Relaxed point defects in RhCo2NiMn2Sn2 (P-4m2)

Each is one defect in a periodic cell, named by the atoms that it adds and removes. Nearby atoms may have rearranged, and its site needn't be the most stable one. Unless it was free, the lattice is the bulk crystal's, which may come from another functional.

One Co vacancy (Co15Mn16Ni8Rh8Sn16, net moment 86.1 μB), relaxed in r2SCAN:
63
Lattice="0 8.602 -6.0927 8.602 0 -6.0927 0 -8.602 -6.0927" pbc="T T T"
Sn 6.534 0 -16.664
Co 4.321 0 -15.237
Mn 6.459 0 -13.74
Co 6.455 -6.463 -12.173
Co 2.147 -2.139 -12.173
Co 6.463 -2.147 -12.197
Rh 4.27 0 -12.164
Co 2.147 2.139 -12.173
Co 6.463 2.147 -12.197
Co 6.455 6.463 -12.173
Mn 4.302 -6.451 -10.63
Sn 2.148 -4.307 -10.64
Sn 6.454 -4.295 -10.64
Mn 4.299 -2.151 -10.63
Mn 0 -2.143 -10.631
Sn 2.068 0 -10.572
Sn 6.44 0 -10.632
Mn 0 2.143 -10.631
Mn 4.299 2.151 -10.63
Sn 2.148 4.307 -10.64
Sn 6.454 4.295 -10.64
Mn 4.302 6.451 -10.63
Ni 6.419 -6.419 -9.139
Co 0 -4.281 -9.134
Co 4.301 -4.301 -9.139
Ni 2.183 -2.183 -9.139
Ni 6.452 -2.15 -9.139
Co 4.281 0 -9.144
Ni 6.452 2.15 -9.139
Ni 2.183 2.183 -9.139
Co 0 4.281 -9.134
Co 4.301 4.301 -9.139
Ni 6.419 6.419 -9.139
Sn 0 -2.068 -7.707
Sn 0 2.068 -7.707
Sn 4.295 -6.454 -7.638
Mn 2.151 -4.299 -7.648
Mn 6.451 -4.302 -7.648
Sn 4.307 -2.148 -7.638
Mn 2.143 0 -7.647
Mn 6.448 0 -7.646
Sn 4.307 2.148 -7.638
Mn 2.151 4.299 -7.648
Mn 6.451 4.302 -7.648
Sn 4.295 6.454 -7.638
Rh 0 -4.27 -6.114
Rh 4.301 -4.301 -6.093
Co 2.139 -2.147 -6.105
Rh 0 0 -6.056
Rh 4.332 0 -6.072
Co 2.139 2.147 -6.105
Rh 0 4.27 -6.114
Rh 4.301 4.301 -6.093
Mn 0 -2.154 -4.539
Sn 2.162 0 -4.539
Mn 0 2.154 -4.539
Ni 2.15 -2.15 -3.046
Co 0 0 -3.046
Ni 2.15 2.15 -3.046
Sn 0 -2.162 -1.553
Mn 2.154 0 -1.553
Sn 0 2.162 -1.553
Rh 0 0 -0.037
